Relaxed structures from a DFT study of an O vacancy in amorphous In-Ga oxide (In:Ga = 3:1)

They can include metastable forms and reference structures, such as a clean host or a free molecule. Learned potentials proposed many of the starting structures, and made any amorphous part.

A periodic cell (Ga18In54O107, charge +2), relaxed in r2SCAN:
179
Lattice="13.2593 0 0 0 13.2593 0 0 0 13.2593" pbc="T T T"
In 4.348 1.665 0.126
O 2.234 2.469 0.107
O 1.619 7.875 0.132
O 9.784 12.436 0.084
In 4.659 10.98 0.206
Ga 5.389 4.747 0.453
In 3.547 7.3 0.496
In 8.443 10.636 0.455
O 0.455 0.224 0.641
O 0.273 4.79 0.715
O 11.494 6.84 0.805
Ga 2 4.144 0.889
O 5.401 6.497 0.924
O 7.24 4.39 0.966
In 11.442 11.532 1.012
Ga 1.302 11.851 1.007
O 4.077 13.091 1.029
O 10.157 4.545 1.143
O 10.281 9.747 1.072
O 8.8 6.833 1.305
In 6.903 7.762 1.449
O 11.862 2.136 1.548
O 4.8 3.248 1.463
O 13.249 10.632 1.485
O 8.553 1.065 1.927
In 6.996 2.503 1.977
Ga 8.536 5.134 2.169
In 12.032 5.151 2.249
O 4.479 10.432 2.171
In 10.429 8.051 2.266
O 7.84 11.117 2.398
In 0.338 1.146 2.559
O 2.465 4.516 2.616
O 3.197 7.326 2.579
Ga 3.254 0.011 2.67
O 1.661 12.3 2.781
O 11.046 12.507 2.844
In 10.267 2.355 2.852
O 2.474 1.671 2.955
O 8.523 3.551 3.188
O 0.196 6.448 3.177
O 6.267 8.66 3.189
In 8.899 12.685 3.249
Ga 1.975 6.158 3.313
In 5.988 11.177 3.396
In 3.921 3.212 3.485
O 10.687 6.347 3.564
In 4 8.897 3.614
In 0.163 10.375 3.578
O 11.587 3.775 3.737
O 11.698 9.041 3.705
O 6.074 2.347 3.833
O 7.609 5.945 3.781
O 4.452 12.869 3.969
O 1.959 9.476 4.242
O 8.833 8.279 4.322
O 9.884 1.045 4.449
O 12.673 1.227 4.392
O 5 4.813 4.37
O 7.055 12.616 4.496
Ga 7 7.655 4.613
Ga 11.421 13.018 4.731
In 6.95 4.102 4.845
In 12.367 6.931 4.891
In 10.167 9.741 4.932
O 4.717 10.336 5.044
Ga 12.599 3.105 5.092
O 1.194 3.272 5.077
O 2.386 6.204 5.112
O 12.663 11.609 5.055
O 9.627 11.714 5.067
In 9.301 6.19 5.25
O 5.128 7.681 5.269
In 5.811 0.912 5.362
Ga 4.224 6.095 5.392
O 4.011 2.263 5.493
In 3.363 11.907 5.527
O 1.932 0.163 5.815
Ga 2.198 1.929 5.787
O 8.769 4.118 5.972
O 12.861 5.124 6.039
O 13.147 8.47 6.029
Ga 1.608 9.042 6.016
In 9.432 2.072 6.163
O 7.509 6.822 6.342
In 7.893 11.921 6.311
O 11.41 2.869 6.511
O 10.848 6.863 6.455
O 11.41 0.019 6.741
O 7.672 0.757 6.718
In 1.571 4.863 6.659
O 1.899 10.853 6.693
O 4.939 12.768 6.684
O 6.407 3.227 6.801
In 0.354 12.495 6.789
In 5.148 9.323 6.889
O 7.196 10.015 6.879
O 10.313 9.777 6.969
O 3.952 5.357 7.063
O 3.03 8.476 7.062
O 2.268 2.909 7.433
In 4.44 3.37 7.378
In 11.413 4.95 7.568
In 11.789 8.495 7.81
In 10.909 11.618 8.019
Ga 7.087 6.932 8.141
In 7.906 3.751 8.237
In 11.698 1.626 8.325
O 9.474 2.058 8.303
O 12.938 11.283 8.347
O 8.802 11.891 8.307
O 5.466 7.852 8.391
Ga 4.639 12.371 8.421
O 0.367 0.728 8.471
O 1.619 5.867 8.493
In 3.458 6.913 8.476
In 8.582 9.701 8.521
O 4.356 10.541 8.514
O 9.562 4.928 8.552
O 0.463 8.744 8.605
In 2.155 10.005 8.667
In 8.11 0.627 8.936
O 12.267 3.557 8.936
O 6.756 5.336 9.041
O 11.744 6.643 9.078
O 3.088 13.037 9.103
In 2.119 1.678 9.197
O 4.201 2.551 9.244
O 8.459 7.69 9.198
O 10.677 9.743 9.405
O 6.041 13.182 9.399
O 11.205 13.116 9.699
In 0.458 7.091 9.755
O 7.125 2.451 9.992
O 2.922 8.456 10.047
O 4.106 5.748 10.087
O 6.955 9.909 10.082
Ga 5.445 1.627 10.169
In 9.938 6.096 10.168
In 13.199 12.306 10.18
In 4.944 9.044 10.503
O 1.615 10.916 10.482
O 1.63 3.083 10.648
Ga 5.857 5.713 10.623
In 12.939 4 10.776
O 8.319 13.149 10.939
In 6.722 11.762 10.978
In 2.79 4.661 11.101
O 1.306 0.371 11.164
O 6.17 7.407 11.178
In 3.034 12.441 11.163
O 0.894 5.692 11.266
O 4.719 11.18 11.311
In 10.158 12.184 11.255
In 7.995 8.422 11.359
In 11.21 9.32 11.412
O 4.366 0.917 11.487
O 13.059 8.322 11.497
O 9.964 7.579 11.744
O 9.221 10.287 11.654
O 11.323 4.98 11.849
O 8.647 5.364 11.768
O 12.576 2.29 11.936
O 5.735 4.35 11.89
In 1.883 9.344 11.929
O 12.015 11.316 11.882
In 7.698 3.502 12.038
Ga 0.852 1.503 12.539
O 9.271 2.23 12.452
O 4.039 8.996 12.598
Ga 10.014 6.03 13.029
In 13.253 6.691 12.951
O 2.441 11.231 13.006
In 8.163 0.518 13.121
In 11.045 3.049 13.077
O 3.279 5.136 13.126
O 6.803 11.974 13.071
O 6.551 1.861 13.199
O 7.159 9.084 13.203

A periodic cell (Ga18In54O107, charge +2), relaxed in HSE06:
179
Lattice="13.2593 0 0 0 13.2593 0 0 0 13.2593" pbc="T T T"
In 4.369 1.662 0.123
O 2.254 2.487 0.084
O 1.625 7.868 0.082
O 9.794 12.417 0.08
In 4.61 10.989 0.212
Ga 5.409 4.743 0.455
In 3.54 7.301 0.497
In 8.413 10.635 0.465
O 0.484 0.259 0.654
O 0.293 4.821 0.734
O 11.503 6.853 0.802
Ga 2.013 4.153 0.882
O 5.391 6.494 0.907
O 7.247 4.383 0.982
Ga 1.273 11.862 1.005
O 4.08 13.1 1.031
O 10.181 4.558 1.139
In 11.375 11.5 1.093
O 10.207 9.758 1.175
O 8.804 6.821 1.317
In 6.906 7.738 1.431
O 4.805 3.247 1.453
O 13.208 10.672 1.512
O 11.848 2.126 1.555
O 8.553 1.052 1.934
In 7.02 2.499 1.983
Ga 8.556 5.122 2.169
O 4.495 10.423 2.167
In 12.042 5.162 2.251
In 10.431 8.032 2.281
O 7.782 11.171 2.388
In 0.346 1.162 2.559
O 2.491 4.524 2.606
O 3.176 7.347 2.572
Ga 3.242 0.022 2.663
O 1.665 12.308 2.766
In 10.286 2.342 2.877
O 10.997 12.517 2.873
O 2.476 1.685 2.953
O 8.55 3.538 3.176
O 0.201 6.428 3.21
O 6.26 8.603 3.167
Ga 1.983 6.154 3.317
In 8.868 12.693 3.273
In 5.953 11.225 3.396
In 3.938 3.223 3.475
O 10.698 6.35 3.577
In 4.014 8.895 3.607
In 0.155 10.358 3.592
O 11.611 3.776 3.725
O 11.682 9.057 3.712
O 6.092 2.35 3.833
O 7.629 5.92 3.793
O 4.434 12.868 3.966
O 1.949 9.467 4.24
O 8.823 8.268 4.337
O 12.658 1.231 4.367
O 5.015 4.805 4.386
O 9.874 1.049 4.473
O 7.035 12.623 4.518
Ga 6.994 7.632 4.598
Ga 11.42 13.022 4.734
In 6.96 4.096 4.85
In 12.369 6.899 4.913
In 10.144 9.734 4.928
O 4.707 10.339 5.039
O 12.681 11.628 5.039
Ga 12.593 3.098 5.096
O 1.179 3.264 5.093
O 2.403 6.17 5.111
O 9.592 11.695 5.066
In 9.294 6.195 5.256
O 5.123 7.684 5.265
In 5.807 0.918 5.362
Ga 4.237 6.09 5.402
O 4.016 2.274 5.479
In 3.359 11.915 5.535
O 1.933 0.169 5.824
Ga 2.208 1.934 5.781
O 8.772 4.114 5.964
O 13.157 8.439 6.031
Ga 1.608 9.043 6.014
O 12.863 5.116 6.075
In 9.42 2.081 6.174
O 7.503 6.821 6.339
In 7.892 11.93 6.319
O 11.405 2.858 6.512
O 10.846 6.837 6.454
O 11.421 0.001 6.737
O 7.662 0.754 6.73
In 1.574 4.863 6.663
O 1.899 10.852 6.69
O 4.909 12.801 6.68
O 6.414 3.247 6.81
In 0.355 12.497 6.786
In 5.144 9.331 6.887
O 7.182 10.044 6.902
O 10.333 9.775 6.953
O 3.969 5.362 7.073
O 3.024 8.479 7.068
O 2.285 2.923 7.42
In 4.448 3.378 7.365
In 11.4 4.93 7.578
In 11.787 8.485 7.791
In 10.917 11.611 8.017
Ga 7.083 6.938 8.137
In 11.697 1.61 8.319
O 9.466 2.047 8.297
In 7.895 3.748 8.257
O 12.942 11.304 8.346
O 8.818 11.889 8.297
O 5.464 7.858 8.375
Ga 4.636 12.385 8.414
O 0.372 0.745 8.454
O 1.629 5.893 8.477
In 3.47 6.917 8.479
In 8.575 9.711 8.513
O 4.348 10.561 8.488
O 9.555 4.916 8.562
O 0.45 8.748 8.612
In 2.161 9.992 8.66
In 8.121 0.616 8.942
O 12.23 3.54 8.952
O 6.765 5.347 9.049
O 11.729 6.64 9.066
O 3.101 13.063 9.115
In 2.12 1.689 9.175
O 4.216 2.527 9.206
O 8.448 7.711 9.185
O 10.662 9.735 9.375
O 6.046 13.174 9.399
In 0.434 7.08 9.733
O 11.205 13.109 9.698
O 7.128 2.443 9.993
O 2.955 8.473 10.043
O 4.101 5.743 10.092
O 6.955 9.928 10.105
Ga 5.446 1.622 10.155
In 9.932 6.084 10.168
In 13.196 12.292 10.182
In 4.957 9.049 10.526
O 1.633 10.913 10.469
O 1.635 3.099 10.611
Ga 5.853 5.72 10.623
In 12.93 3.983 10.772
O 8.333 13.13 10.935
In 6.708 11.777 10.986
In 2.762 4.685 11.098
In 3.029 12.45 11.15
O 1.295 0.36 11.166
O 0.866 5.686 11.242
O 6.185 7.418 11.158
O 4.708 11.193 11.332
In 10.166 12.163 11.258
In 8.009 8.435 11.352
In 11.223 9.307 11.352
O 4.379 0.925 11.489
O 13.053 8.304 11.478
O 9.968 7.568 11.721
O 9.254 10.263 11.676
O 8.672 5.34 11.772
O 12.018 11.288 11.816
O 5.768 4.364 11.897
O 11.332 4.97 11.854
In 1.896 9.345 11.908
O 12.597 2.316 11.969
In 7.71 3.496 12.048
Ga 0.871 1.507 12.537
O 9.272 2.229 12.474
O 4.036 9.001 12.608
In 13.252 6.691 12.936
Ga 10.032 6.023 13.024
O 2.413 11.232 13.007
In 8.179 0.51 13.131
In 11.045 3.043 13.09
O 3.267 5.151 13.106
O 6.818 11.98 13.059
O 6.57 1.856 13.218
O 7.19 9.057 13.202

A periodic cell (Ga18In54O107), relaxed in r2SCAN:
179
Lattice="13.2593 0 0 0 13.2593 0 0 0 13.2593" pbc="T T T"
O 6.938 9.143 0.001
O 1.556 7.723 0.095
In 4.952 10.403 0.06
O 9.772 12.388 0.055
In 4.329 1.315 0.318
O 2.083 2.358 0.262
Ga 5.353 4.568 0.359
O 0.211 0.038 0.488
In 3.451 7.094 0.548
In 8.434 10.618 0.571
O 0.283 4.799 0.825
O 7.211 4.149 0.902
O 5.352 6.309 0.885
O 11.469 6.871 0.852
In 11.547 11.476 0.852
Ga 1.966 4.052 0.953
Ga 1.481 11.944 0.99
O 10.133 4.499 1.238
O 8.751 6.759 1.234
O 3.099 13.093 1.155
O 10.259 9.795 1.307
O 4.764 3.125 1.393
In 6.838 7.601 1.354
O 0.108 10.634 1.449
O 11.683 2.05 1.499
O 5.89 0.567 1.556
O 8.65 1.126 1.829
In 6.903 2.331 2.064
Ga 8.458 5.038 2.098
O 4.634 10.582 2.055
In 12.075 5.223 2.324
In 10.414 8.042 2.381
O 7.782 11.294 2.401
In 12.931 0.69 2.45
O 2.581 4.654 2.59
O 3.226 7.479 2.613
In 10.168 2.492 2.818
In 5.858 12.124 2.803
O 11.241 12.541 2.788
Ga 2.839 0.219 2.931
O 1.267 12.458 2.916
O 6.259 8.464 3.085
O 8.415 3.53 3.22
In 8.975 12.761 3.189
O 0.236 6.507 3.293
Ga 2.03 6.262 3.36
O 2.484 1.9 3.488
In 4.022 3.34 3.503
In 4.207 9.084 3.53
In 0.156 10.453 3.543
O 10.745 6.358 3.628
O 11.636 3.737 3.706
O 7.691 5.946 3.754
O 11.746 9.028 3.843
O 6.03 2.505 3.927
O 4.261 12.974 3.955
O 2.038 9.656 4.177
O 8.871 8.303 4.31
O 9.92 1.063 4.406
O 5.041 4.972 4.356
O 7.03 12.909 4.421
O 12.679 1.142 4.462
Ga 7.04 7.633 4.552
Ga 11.379 12.988 4.831
In 6.944 4.206 4.878
In 12.416 7.01 5.032
In 10.184 9.731 5.046
O 9.626 11.732 5.02
Ga 12.59 2.975 5.053
O 4.69 10.383 5.111
O 12.598 11.552 5.14
O 1.115 3.317 5.247
O 2.42 6.252 5.17
In 9.361 6.164 5.285
O 5.2 7.727 5.314
In 5.874 1.167 5.533
Ga 2.263 1.934 5.543
Ga 4.245 6.161 5.46
O 4.064 2.377 5.647
In 3.48 11.975 5.609
O 2 0.179 5.9
Ga 1.804 9.148 5.914
O 8.758 4.09 5.96
O 12.895 5.251 6.146
O 0.111 8.546 6.142
In 9.459 2.069 6.16
In 7.758 11.98 6.171
O 7.525 6.777 6.313
O 11.406 2.87 6.472
O 10.847 6.872 6.516
O 7.703 0.84 6.719
In 1.566 4.817 6.73
O 5.085 12.855 6.731
O 11.4 0.039 6.767
O 6.342 3.252 6.814
In 5.256 9.335 6.828
O 7.295 9.997 6.768
O 1.951 10.907 6.756
In 0.381 12.454 6.783
O 3.98 5.37 7.124
O 3.081 8.585 7.118
O 10.411 9.793 7.093
O 2.299 2.89 7.54
In 4.401 3.353 7.58
In 11.435 4.883 7.586
In 12.211 8.955 7.886
In 10.792 11.738 8.036
Ga 7.129 6.937 8.112
In 7.875 3.733 8.191
O 8.675 11.964 8.157
In 11.723 1.563 8.343
O 9.56 2.007 8.295
O 12.828 11.072 8.274
O 1.564 6.047 8.435
O 5.507 7.882 8.399
O 0.387 0.529 8.501
O 9.508 4.916 8.46
In 3.435 6.951 8.465
In 8.574 9.755 8.482
O 4.595 10.633 8.459
Ga 4.719 12.507 8.473
In 2.514 10.235 8.665
O 12.43 3.398 8.827
In 8.095 0.675 8.942
O 6.756 5.366 9.021
O 3.06 12.862 9.128
O 8.5 7.716 9.163
In 2.128 1.598 9.26
O 4.269 2.446 9.458
O 11.798 5.922 9.478
O 6.036 13.256 9.544
In 0.202 7.151 9.586
O 10.386 10.255 9.656
O 11.233 13.091 9.72
O 7.199 2.506 9.839
O 2.936 8.552 9.941
O 4.061 5.824 10.117
In 9.809 6.08 10.096
O 7.032 9.893 10.069
In 13.181 12.246 10.155
In 5.012 8.945 10.406
O 1.528 10.821 10.405
Ga 5.521 1.645 10.588
O 1.583 3.069 10.645
Ga 5.829 5.715 10.583
In 12.858 4.077 10.675
In 6.688 11.746 10.934
O 8.357 13.048 10.88
In 2.724 4.66 11.068
O 0.875 5.742 11.147
O 1.267 0.311 11.167
O 6.252 7.381 11.173
In 10.112 12.003 11.199
O 4.724 10.975 11.268
In 2.978 12.3 11.276
O 13.036 8.302 11.441
In 8.011 8.447 11.397
In 11.186 9.259 11.413
O 4.152 0.732 11.62
O 9.968 7.515 11.701
O 5.754 4.35 11.8
O 8.726 5.28 11.753
O 12.55 2.323 11.878
In 7.724 3.445 11.877
In 1.847 9.219 11.921
O 9.216 10.106 11.923
O 11.998 11.215 11.892
O 11.44 4.96 12.112
O 6.437 1.744 12.319
O 9.258 2.179 12.415
Ga 0.772 1.465 12.542
O 4.011 8.686 12.516
In 13.174 6.553 12.877
O 2.436 11.014 12.95
In 11.013 3.023 13.05
O 6.811 11.88 13
In 8.082 0.495 13.068
O 3.23 5.001 13.096
Ga 10.046 5.988 13.057

A periodic cell (Ga18In54O107), relaxed in HSE06:
179
Lattice="13.2593 0 0 0 13.2593 0 0 0 13.2593" pbc="T T T"
O 6.953 9.14 0.014
O 9.78 12.376 0.041
O 1.564 7.725 0.053
In 5.006 10.38 0.062
In 4.292 1.326 0.332
O 2.079 2.38 0.254
Ga 5.377 4.577 0.357
O 0.2 0.051 0.481
In 3.445 7.106 0.553
In 8.432 10.626 0.57
O 11.47 6.882 0.845
In 11.517 11.428 0.85
O 7.21 4.142 0.914
O 0.295 4.837 0.852
O 5.349 6.32 0.87
Ga 1.971 4.072 0.951
Ga 1.454 11.956 0.981
O 10.142 4.514 1.236
O 8.741 6.752 1.232
O 3.067 13.109 1.155
O 10.224 9.791 1.342
O 4.759 3.14 1.377
In 6.841 7.593 1.354
O 11.643 2.039 1.504
O 0.081 10.65 1.467
O 5.842 0.591 1.567
O 8.627 1.114 1.823
O 4.667 10.573 2.043
In 6.899 2.324 2.055
Ga 8.467 5.03 2.089
In 12.078 5.234 2.333
In 12.871 0.651 2.425
In 10.425 8.036 2.383
O 7.764 11.328 2.38
O 2.593 4.654 2.591
O 3.208 7.487 2.615
In 10.163 2.488 2.837
In 5.846 12.148 2.788
O 11.203 12.524 2.779
Ga 2.812 0.218 2.933
O 1.237 12.477 2.9
O 6.241 8.425 3.085
O 8.418 3.52 3.204
In 8.963 12.761 3.188
O 0.24 6.488 3.335
Ga 2.036 6.25 3.379
O 2.53 1.908 3.508
In 4.043 3.349 3.493
In 4.206 9.087 3.521
In 0.144 10.445 3.549
O 10.75 6.367 3.623
O 11.646 3.733 3.697
O 7.7 5.93 3.761
O 11.727 9.04 3.847
O 6.038 2.498 3.925
O 4.226 12.925 3.936
O 2.01 9.649 4.176
O 8.857 8.299 4.324
O 9.901 1.056 4.414
O 12.644 1.127 4.424
O 5.056 4.955 4.378
O 7.009 12.895 4.431
Ga 7.034 7.614 4.556
Ga 11.367 12.973 4.831
In 6.954 4.189 4.873
Ga 12.584 2.937 5.036
O 9.62 11.716 5.009
In 12.416 6.99 5.06
In 10.169 9.715 5.053
O 4.63 10.353 5.131
O 12.61 11.563 5.129
O 2.445 6.201 5.18
O 1.094 3.288 5.285
In 9.351 6.157 5.27
O 5.205 7.719 5.327
In 5.882 1.169 5.541
Ga 2.283 1.935 5.531
Ga 4.264 6.148 5.482
In 3.478 11.984 5.619
O 4.082 2.37 5.667
O 1.992 0.182 5.891
O 8.759 4.076 5.943
Ga 1.799 9.167 5.919
O 0.109 8.548 6.136
In 9.459 2.072 6.165
O 12.915 5.275 6.209
In 7.776 11.988 6.166
O 7.525 6.772 6.314
O 11.41 2.861 6.463
O 10.831 6.823 6.493
O 7.698 0.838 6.715
O 5.056 12.879 6.733
O 11.417 0.023 6.766
O 6.349 3.264 6.819
In 1.569 4.809 6.75
In 5.253 9.337 6.83
O 7.281 10.028 6.785
O 1.953 10.917 6.769
In 0.382 12.459 6.778
O 3.063 8.589 7.135
O 10.426 9.793 7.092
O 4.011 5.38 7.152
O 2.32 2.914 7.554
In 4.411 3.357 7.583
In 11.424 4.862 7.59
In 12.24 8.983 7.881
In 10.799 11.737 8.041
Ga 7.123 6.947 8.106
O 8.695 11.971 8.139
In 7.859 3.741 8.194
In 11.728 1.547 8.335
O 9.574 1.972 8.279
O 12.826 11.084 8.267
O 1.577 6.059 8.449
O 5.507 7.898 8.397
O 4.594 10.652 8.45
O 0.399 0.534 8.495
O 9.499 4.893 8.462
In 3.438 6.958 8.477
In 8.57 9.769 8.477
Ga 4.72 12.524 8.476
In 2.535 10.228 8.663
In 8.106 0.671 8.938
O 12.379 3.382 8.853
O 6.765 5.385 9.033
O 8.494 7.733 9.146
O 3.078 12.893 9.155
In 2.141 1.613 9.256
O 4.299 2.423 9.44
O 11.771 5.912 9.472
O 6.05 13.249 9.546
In 0.168 7.134 9.568
O 10.366 10.264 9.655
O 11.258 13.073 9.726
O 7.221 2.502 9.826
O 2.973 8.571 9.954
O 4.059 5.829 10.129
In 9.787 6.083 10.074
O 7.044 9.912 10.08
In 13.202 12.254 10.145
In 5.028 8.96 10.409
O 1.541 10.828 10.38
Ga 5.533 1.635 10.591
O 1.595 3.095 10.613
Ga 5.828 5.731 10.587
In 12.848 4.066 10.679
In 6.692 11.759 10.938
O 8.38 13.03 10.863
In 2.691 4.702 11.069
O 0.84 5.738 11.14
O 1.27 0.315 11.17
O 6.265 7.403 11.16
In 10.124 11.982 11.194
O 4.738 10.976 11.29
In 2.985 12.309 11.283
O 13.031 8.295 11.422
In 8.021 8.463 11.392
In 11.19 9.245 11.375
O 4.173 0.728 11.645
O 8.755 5.258 11.74
O 9.961 7.51 11.675
O 5.789 4.372 11.806
O 12.567 2.347 11.906
In 7.739 3.44 11.857
In 1.858 9.231 11.909
O 9.238 10.088 11.941
O 11.989 11.188 11.891
O 11.459 4.955 12.132
O 6.477 1.741 12.298
O 9.273 2.192 12.416
Ga 0.775 1.463 12.549
O 4.017 8.7 12.541
In 13.173 6.56 12.873
O 2.384 11.033 12.925
In 8.122 0.502 13.046
Ga 10.058 5.983 13.047
O 6.836 11.888 12.991
In 11.017 3.03 13.06
O 3.21 5.027 13.085

A periodic cell (Ga18In54O107), relaxed in r2SCAN:
179
Lattice="13.2593 0 0 0 13.2593 0 0 0 13.2593" pbc="T T T"
In 5.095 10.324 0.043
O 1.544 7.727 0.125
O 9.74 12.444 0.108
In 4.644 1.087 0.425
Ga 5.458 4.481 0.419
In 3.414 6.998 0.545
In 8.501 10.622 0.487
O 13.254 13.126 0.541
O 1.465 2.2 0.707
O 0.179 4.805 0.723
O 11.452 6.853 0.789
Ga 1.838 4.019 0.923
O 5.318 6.241 0.853
O 10.38 9.736 0.946
O 7.287 4.134 0.998
In 11.544 11.633 1.002
Ga 1.266 11.763 1.065
O 10.159 4.532 1.179
O 8.767 6.755 1.275
In 6.829 7.526 1.265
O 4.864 3.065 1.44
O 6.373 0.471 1.546
O 11.85 2.184 1.52
O 0.018 10.561 1.703
O 8.861 1.174 1.929
O 4.67 10.66 2.009
In 7.101 2.349 2.229
Ga 8.522 5.024 2.181
In 10.42 8.07 2.223
In 0.305 1.2 2.333
In 12.032 5.209 2.269
O 7.929 11.197 2.408
Ga 3.274 0.411 2.507
O 2.52 4.634 2.541
O 3.173 7.483 2.609
O 1.682 12.73 2.579
In 10.348 2.415 2.91
In 6.004 12.004 2.882
O 11.115 12.489 2.9
O 6.189 8.389 2.97
O 0.207 6.497 3.195
O 8.6 3.54 3.319
Ga 2 6.239 3.337
In 9.014 12.758 3.274
O 2.523 1.909 3.395
In 4.064 3.403 3.453
In 4.207 9.116 3.46
O 10.7 6.395 3.591
O 11.424 9.129 3.726
O 11.681 3.832 3.778
O 7.641 5.888 3.755
In 0.043 10.184 3.774
O 4.374 13.063 3.884
O 6.078 2.533 4.004
O 2.258 9.966 4.218
O 12.795 1.272 4.284
O 5.04 5.005 4.351
O 8.685 8.228 4.38
O 7.079 12.927 4.435
O 10.031 1.07 4.511
Ga 6.91 7.567 4.487
Ga 11.589 13.085 4.711
In 12.405 6.951 4.947
In 6.919 4.233 5.019
In 9.894 9.764 4.958
O 4.874 10.436 4.987
Ga 12.632 3.02 5.097
O 2.383 6.183 5.141
O 9.495 11.741 5.128
O 12.768 11.682 5.098
Ga 2.299 1.836 5.323
O 1.166 3.265 5.336
In 9.304 6.228 5.254
O 5.167 7.747 5.27
In 3.366 11.853 5.325
Ga 4.206 6.187 5.448
O 0.148 8.706 5.432
In 5.758 1.068 5.498
O 4.034 2.389 5.665
O 2.035 0.145 5.857
Ga 1.833 9.154 5.882
O 8.781 4.112 6.058
In 9.457 2.072 6.195
O 12.928 5.301 6.186
O 7.441 6.633 6.317
In 7.702 11.998 6.254
O 11.454 2.909 6.52
O 10.856 6.979 6.463
O 11.515 0.07 6.728
O 4.984 12.726 6.675
O 7.63 0.838 6.767
In 1.615 4.785 6.768
In 5.168 9.395 6.803
O 7.223 10.032 6.834
O 1.972 10.875 6.761
O 6.333 3.304 6.913
In 0.453 12.509 6.857
O 3.097 8.464 7.005
O 10.32 9.819 6.973
O 4.011 5.372 7.095
In 11.447 4.938 7.602
In 4.4 3.357 7.651
O 2.338 3.01 7.756
In 11.624 8.491 7.947
In 10.894 11.692 7.945
Ga 7.096 6.93 8.109
In 7.911 3.776 8.246
O 8.778 11.946 8.235
O 9.561 2.003 8.306
O 5.482 7.886 8.339
O 0.412 8.58 8.312
In 11.731 1.625 8.357
O 12.923 11.236 8.351
Ga 4.579 12.406 8.42
In 3.47 6.907 8.46
In 8.577 9.775 8.477
O 4.38 10.538 8.511
O 0.37 0.689 8.555
O 9.602 4.903 8.583
O 1.674 5.841 8.563
In 2.036 9.964 8.652
In 8.069 0.67 8.947
O 12.328 3.554 8.961
O 6.795 5.389 9.097
O 11.707 6.633 9.124
O 8.481 7.723 9.124
O 3.034 12.978 9.187
In 2.115 1.633 9.334
O 10.635 9.721 9.46
O 5.948 13.242 9.485
O 4.234 2.63 9.668
In 0.458 7.073 9.716
O 11.183 13.06 9.693
O 7.189 2.496 9.854
O 2.87 8.442 9.971
O 6.992 9.952 9.984
O 4.098 5.808 10.143
In 9.904 6.103 10.183
In 4.951 9.058 10.216
In 13.148 12.228 10.205
O 1.555 10.793 10.522
Ga 5.477 1.611 10.612
Ga 5.858 5.777 10.65
In 12.931 3.927 10.843
O 1.581 2.924 10.932
In 6.668 11.781 10.902
O 8.289 13.127 10.921
In 2.835 4.511 10.988
O 6.178 7.501 11.125
O 0.888 5.628 11.204
O 1.21 0.242 11.25
In 7.986 8.503 11.291
O 4.71 10.948 11.292
In 10.112 12.212 11.286
In 2.975 12.28 11.266
O 13.032 8.288 11.435
In 11.167 9.309 11.505
O 4.173 0.664 11.707
O 9.175 10.275 11.68
O 12.354 2.162 11.847
In 7.724 3.42 11.826
O 8.657 5.311 11.771
O 9.895 7.573 11.763
O 5.806 4.391 11.853
O 11.332 4.992 11.885
O 11.955 11.275 11.885
In 1.925 9.249 12.002
O 6.393 1.743 12.342
O 9.2 2.151 12.47
Ga 0.55 1.31 12.581
O 3.977 8.684 12.628
In 13.166 6.602 12.85
Ga 9.979 5.998 13.048
O 6.795 11.805 12.979
In 10.94 3.011 13.09
O 3.133 4.85 13.078
O 2.432 11.139 13.084
In 8.014 0.497 13.22
O 7.045 9.103 13.229
